Relaxed crystal structures

TlInThF6 (P-6), relaxed in HSE06:
{"group": "P-6", "cell": {"a": 6.948, "c": 3.852}, "sites": [["Th", "1a", 0, 0, 0], ["Tl", "1d", "1/3", "2/3", 0.5], ["In", "1f", "2/3", "1/3", 0.5], ["F", "3j", 0.6697, -0.0074, 0], ["F", "3k", 0.2212, 0.0075, 0.5]]}

Tl2HfF6 (P-62m), relaxed in HSE06:
{"group": "P-62m", "cell": {"a": 6.833, "c": 3.492}, "sites": [["Hf", "1a", 0, 0, 0], ["Tl", "2d", "1/3", "2/3", 0.5], ["F", "3f", 0.6987, 0, 0], ["F", "3g", 0.2053, 0, 0.5]]}

TlPbLuF6 (P-6), relaxed in HSE06:
{"group": "P-6", "cell": {"a": 6.621, "c": 3.556}, "sites": [["Lu", "1a", 0, 0, 0], ["Tl", "1d", "1/3", "2/3", 0.5], ["Pb", "1f", "2/3", "1/3", 0.5], ["F", "3j", 0.6777, 0.0552, 0], ["F", "3k", 0.2162, -0.0122, 0.5]]}

TlBiCdF6 (P-6), relaxed in HSE06:
{"group": "P-6", "cell": {"a": 6.631, "c": 3.491}, "sites": [["Cd", "1a", 0, 0, 0], ["Tl", "1d", "1/3", "2/3", 0.5], ["Bi", "1f", "2/3", "1/3", 0.5], ["F", "3j", 0.6102, 0.0656, 0], ["F", "3k", 0.249, 0.0294, 0.5]]}

TlCaBiF6 (P-6), relaxed in HSE06:
{"group": "P-6", "cell": {"a": 6.571, "c": 3.569}, "sites": [["Ca", "1a", 0, 0, 0], ["Tl", "1d", "1/3", "2/3", 0.5], ["Bi", "1f", "2/3", "1/3", 0.5], ["F", "3j", 0.6211, 0.0671, 0], ["F", "3k", 0.254, 0.028, 0.5]]}

TlBiHgF6 (P-6), relaxed in HSE06:
{"group": "P-6", "cell": {"a": 6.673, "c": 3.535}, "sites": [["Hg", "1a", 0, 0, 0], ["Tl", "1d", "1/3", "2/3", 0.5], ["Bi", "1f", "2/3", "1/3", 0.5], ["F", "3j", 0.6041, 0.0669, 0], ["F", "3k", 0.2534, 0.0334, 0.5]]}
